Relaxed surfaces of TaZn10Cu2Al11Pd24 (P-3m1)

Miller indices refer to the conventional cell with roughly a = 8.6 Å, c = 10.6 Å. A slab's termination, or an adsorbate's site, needn't be the most stable one. Unless it was free, the lattice is the bulk crystal's, which may come from another functional.

A (11-20) slab with H added as an adsorbate (Al22Cu4HPd48Ta2Zn20), relaxed in r2SCAN with the first 48 atoms held:
97
Lattice="10.5597 0 0 0 14.9139 0 0 0 21.3978" pbc="T T F"
Al 8.817 1.23 6.205
Zn 3.478 1.262 6.192
Zn 0.036 3.666 6.189
Al 5.274 3.746 6.201
Al 1.807 6.196 6.208
Zn 7.014 6.207 6.158
Zn 3.546 8.707 6.158
Al 8.752 8.718 6.208
Al 5.286 11.168 6.201
Zn 10.524 11.247 6.189
Al 1.743 13.684 6.205
Zn 7.081 13.652 6.192
Pd 0.859 1.201 6.348
Pd 7.891 3.687 6.346
Pd 2.683 3.768 6.308
Pd 4.391 6.184 6.329
Pd 9.706 6.227 6.281
Pd 0.854 8.687 6.281
Pd 6.168 8.73 6.329
Pd 7.876 11.146 6.308
Pd 2.668 11.227 6.346
Pd 9.701 13.713 6.348
Pd 6.175 1.283 6.35
Pd 4.385 13.631 6.35
Zn 0 0 8.393
Al 5.28 0 8.393
Pd 7.889 0.046 8.393
Cu 1.785 2.486 8.393
Pd 4.421 2.486 8.393
Al 7.026 2.486 8.393
Pd 9.62 2.486 8.393
Pd 6.138 4.933 8.393
Pd 0.859 4.953 8.393
Zn 3.5 4.959 8.393
Al 8.77 4.961 8.393
Ta 0 7.457 8.393
Pd 2.646 7.457 8.393
Zn 5.28 7.457 8.393
Pd 7.914 7.457 8.393
Al 1.79 9.953 8.393
Pd 4.422 9.981 8.393
Zn 7.06 9.955 8.393
Pd 9.701 9.961 8.393
Pd 0.939 12.428 8.393
Al 3.534 12.428 8.393
Pd 6.139 12.428 8.393
Cu 8.775 12.428 8.393
Pd 2.671 14.868 8.393
Pd 0.85 1.208 10.498
Pd 6.137 1.24 10.49
Al 8.776 1.244 10.527
Zn 3.475 1.261 10.485
Zn 0.01 3.712 10.525
Pd 2.64 3.732 10.51
Al 5.245 3.72 10.532
Pd 7.889 3.698 10.48
Pd 4.401 6.199 10.485
Pd 9.68 6.196 10.541
Pd 0.902 8.727 10.538
Zn 3.537 8.7 10.517
Pd 6.166 8.714 10.488
Zn 0.008 11.201 10.517
Pd 2.68 11.2 10.476
Pd 7.925 11.184 10.508
Zn 7.08 13.644 10.488
Al 1.787 13.662 10.521
Pd 4.426 13.661 10.491
Pd 9.711 13.702 10.499
Al 1.792 6.214 10.579
Zn 7.052 6.201 10.552
Al 8.793 8.731 10.552
Al 5.306 11.172 10.559
Pd 4.377 2.482 12.569
Pd 9.674 2.473 12.574
Pd 6.095 4.929 12.561
Pd 0.948 4.976 12.584
Pd 2.782 7.416 12.632
Al 5.363 7.408 12.609
Pd 7.939 7.53 12.577
Pd 4.49 9.858 12.611
Pd 9.662 9.969 12.572
Pd 0.898 12.432 12.558
Pd 6.18 12.398 12.577
Pd 2.655 14.898 12.565
Pd 7.913 14.902 12.567
Al 1.755 2.463 12.71
Al 3.529 4.942 12.674
Cu 8.773 4.971 12.685
Al 7.073 9.955 12.671
Al 8.816 12.441 12.717
Ta 0.006 14.91 12.686
Zn 7.048 2.506 12.788
Zn 0.05 7.477 12.787
Cu 1.812 9.93 12.759
Zn 3.524 12.35 12.772
Zn 5.286 14.904 12.784
H 3.093 9.029 13.531

A (11-20) slab with H added as an adsorbate (Al22Cu4HPd48Ta2Zn20), relaxed in r2SCAN with the first 48 atoms held:
97
Lattice="10.5597 0 0 0 14.9139 0 0 0 21.3978" pbc="T T F"
Al 8.817 1.23 6.205
Zn 3.478 1.262 6.192
Zn 0.036 3.666 6.189
Al 5.274 3.746 6.201
Al 1.807 6.196 6.208
Zn 7.014 6.207 6.158
Zn 3.546 8.707 6.158
Al 8.752 8.718 6.208
Al 5.286 11.168 6.201
Zn 10.524 11.247 6.189
Al 1.743 13.684 6.205
Zn 7.081 13.652 6.192
Pd 0.859 1.201 6.348
Pd 7.891 3.687 6.346
Pd 2.683 3.768 6.308
Pd 4.391 6.184 6.329
Pd 9.706 6.227 6.281
Pd 0.854 8.687 6.281
Pd 6.168 8.73 6.329
Pd 7.876 11.146 6.308
Pd 2.668 11.227 6.346
Pd 9.701 13.713 6.348
Pd 6.175 1.283 6.35
Pd 4.385 13.631 6.35
Zn 0 0 8.393
Al 5.28 0 8.393
Pd 7.889 0.046 8.393
Cu 1.785 2.486 8.393
Pd 4.421 2.486 8.393
Al 7.026 2.486 8.393
Pd 9.62 2.486 8.393
Pd 6.138 4.933 8.393
Pd 0.859 4.953 8.393
Zn 3.5 4.959 8.393
Al 8.77 4.961 8.393
Ta 0 7.457 8.393
Pd 2.646 7.457 8.393
Zn 5.28 7.457 8.393
Pd 7.914 7.457 8.393
Al 1.79 9.953 8.393
Pd 4.422 9.981 8.393
Zn 7.06 9.955 8.393
Pd 9.701 9.961 8.393
Pd 0.939 12.428 8.393
Al 3.534 12.428 8.393
Pd 6.139 12.428 8.393
Cu 8.775 12.428 8.393
Pd 2.671 14.868 8.393
Pd 0.856 1.219 10.502
Pd 6.144 1.244 10.495
Al 8.805 1.223 10.533
Zn 3.476 1.27 10.485
Zn 0.018 3.705 10.513
Al 5.257 3.727 10.537
Pd 7.893 3.698 10.482
Pd 2.658 3.752 10.502
Pd 4.399 6.203 10.48
Zn 7.041 6.2 10.547
Pd 9.671 6.194 10.545
Pd 0.889 8.72 10.545
Zn 3.518 8.714 10.547
Pd 6.161 8.711 10.48
Pd 2.667 11.216 10.482
Al 5.302 11.187 10.537
Pd 7.902 11.162 10.502
Zn 10.542 11.209 10.513
Zn 7.083 13.644 10.485
Al 1.754 13.691 10.533
Pd 4.416 13.67 10.495
Pd 9.704 13.695 10.502
Al 1.781 6.198 10.556
Al 8.778 8.716 10.556
Pd 2.637 0.012 12.562
Pd 4.38 2.496 12.57
Pd 9.679 2.462 12.558
Pd 0.927 4.958 12.575
Pd 6.079 4.959 12.566
Pd 2.67 7.39 12.58
Al 5.28 7.457 12.614
Pd 7.89 7.523 12.58
Pd 4.481 9.955 12.566
Pd 9.632 9.955 12.575
Pd 6.18 12.418 12.57
Pd 0.881 12.452 12.558
Pd 7.922 14.901 12.562
Al 1.758 2.477 12.673
Al 3.516 4.958 12.686
Cu 8.761 4.965 12.69
Cu 1.798 9.949 12.69
Al 7.043 9.956 12.686
Al 8.802 12.437 12.673
Zn 5.28 0 12.794
Zn 7.048 2.524 12.785
Zn 0 7.457 12.799
Zn 3.512 12.39 12.785
Ta 0 0 12.934
H 0 0 14.699

A (11-20) slab with N added as an adsorbate (Al22Cu4NPd48Ta2Zn20), relaxed in r2SCAN with the first 48 atoms held:
97
Lattice="10.5597 0 0 0 14.9139 0 0 0 21.3978" pbc="T T F"
Al 8.817 1.23 6.205
Zn 3.478 1.262 6.192
Zn 0.036 3.666 6.189
Al 5.274 3.746 6.201
Al 1.807 6.196 6.208
Zn 7.014 6.207 6.158
Zn 3.546 8.707 6.158
Al 8.752 8.718 6.208
Al 5.286 11.168 6.201
Zn 10.524 11.247 6.189
Al 1.743 13.684 6.205
Zn 7.081 13.652 6.192
Pd 0.859 1.201 6.348
Pd 7.891 3.687 6.346
Pd 2.683 3.768 6.308
Pd 4.391 6.184 6.329
Pd 9.706 6.227 6.281
Pd 0.854 8.687 6.281
Pd 6.168 8.73 6.329
Pd 7.876 11.146 6.308
Pd 2.668 11.227 6.346
Pd 9.701 13.713 6.348
Pd 6.175 1.283 6.35
Pd 4.385 13.631 6.35
Zn 0 0 8.393
Al 5.28 0 8.393
Pd 7.889 0.046 8.393
Cu 1.785 2.486 8.393
Pd 4.421 2.486 8.393
Al 7.026 2.486 8.393
Pd 9.62 2.486 8.393
Pd 6.138 4.933 8.393
Pd 0.859 4.953 8.393
Zn 3.5 4.959 8.393
Al 8.77 4.961 8.393
Ta 0 7.457 8.393
Pd 2.646 7.457 8.393
Zn 5.28 7.457 8.393
Pd 7.914 7.457 8.393
Al 1.79 9.953 8.393
Pd 4.422 9.981 8.393
Zn 7.06 9.955 8.393
Pd 9.701 9.961 8.393
Pd 0.939 12.428 8.393
Al 3.534 12.428 8.393
Pd 6.139 12.428 8.393
Cu 8.775 12.428 8.393
Pd 2.671 14.868 8.393
Pd 0.857 1.197 10.51
Al 8.801 1.248 10.548
Zn 3.475 1.263 10.485
Pd 6.136 1.255 10.485
Pd 2.607 3.729 10.54
Al 5.234 3.738 10.517
Pd 7.875 3.718 10.492
Zn 10.556 3.704 10.525
Al 1.787 6.212 10.535
Pd 4.383 6.187 10.487
Pd 9.673 6.212 10.536
Pd 0.885 8.732 10.541
Zn 3.52 8.71 10.538
Pd 6.16 8.724 10.478
Pd 2.672 11.211 10.484
Al 5.308 11.189 10.535
Pd 7.909 11.178 10.507
Zn 10.55 11.223 10.522
Zn 7.077 13.648 10.479
Al 1.746 13.664 10.525
Pd 4.426 13.653 10.471
Pd 9.69 13.706 10.473
Zn 7.035 6.225 10.553
Al 8.781 8.734 10.553
Pd 2.724 14.815 12.516
Pd 7.907 14.896 12.545
Pd 4.346 2.517 12.563
Pd 9.462 2.631 12.571
Pd 0.92 5.032 12.551
Pd 6.045 4.972 12.56
Pd 2.662 7.414 12.575
Al 5.267 7.461 12.617
Pd 7.875 7.583 12.587
Pd 4.483 9.947 12.56
Pd 9.633 9.986 12.582
Pd 6.177 12.42 12.574
Pd 0.899 12.455 12.585
Al 3.493 4.981 12.71
Cu 8.697 5.096 12.671
Cu 1.796 9.949 12.692
Al 7.042 9.985 12.694
Al 8.812 12.456 12.682
Zn 5.301 0.004 12.776
Ta 0.009 0.084 12.844
Al 1.776 2.497 12.757
Zn 6.938 2.519 12.779
Zn 10.54 7.501 12.809
Zn 3.523 12.346 12.804
N 0.49 1.612 13.762
